Relaxed structures from a DFT study of the Ni-rich antiphase boundary on (1 1 1) with displacement vector 1/2[1 0 0] in fluorite NiSi2

They can include metastable forms and reference structures, such as a clean host or a free molecule. Learned potentials proposed many of the starting structures, and made any amorphous part.

The faulted cell (Ni14Si26), relaxed in r2SCAN:
40
Lattice="3.8085 0 -0.0008 1.9043 3.2983 -0.0014 1.8955 1.087 40.7909" pbc="T T T"
Ni 0 0 0
Si 1.904 1.099 0.779
Si 5.712 3.297 2.333
Ni 1.903 1.098 3.112
Si 3.807 2.197 3.89
Si 1.904 1.095 5.441
Ni 3.808 2.194 6.231
Si 5.712 3.294 7.021
Si 3.809 2.193 8.524
Ni 5.713 3.292 9.35
Si 1.899 1.094 10.198
Ni 3.798 2.194 11.046
Si 5.702 3.293 11.872
Si 3.8 2.191 13.375
Ni 5.704 3.291 14.165
Si 1.895 1.091 14.955
Si 5.703 3.287 16.506
Ni 1.894 1.088 17.284
Si 3.798 2.187 18.063
Si 1.896 1.087 19.617
Ni 3.8 2.186 20.396
Si 5.704 3.286 21.175
Si 3.801 2.186 22.729
Ni 5.705 3.285 23.508
Si 1.897 1.086 24.286
Si 5.704 3.281 25.837
Ni 1.895 1.082 26.627
Si 3.8 2.181 27.417
Si 1.897 1.08 28.919
Ni 3.801 2.179 29.746
Si 5.7 3.279 30.594
Ni 1.886 1.081 31.442
Si 3.791 2.18 32.268
Si 1.887 1.079 33.77
Ni 3.791 2.179 34.561
Si 5.696 3.278 35.35
Si 3.792 2.176 36.902
Ni 5.697 3.275 37.679
Si 1.888 1.076 38.458
Si 5.695 3.274 40.013
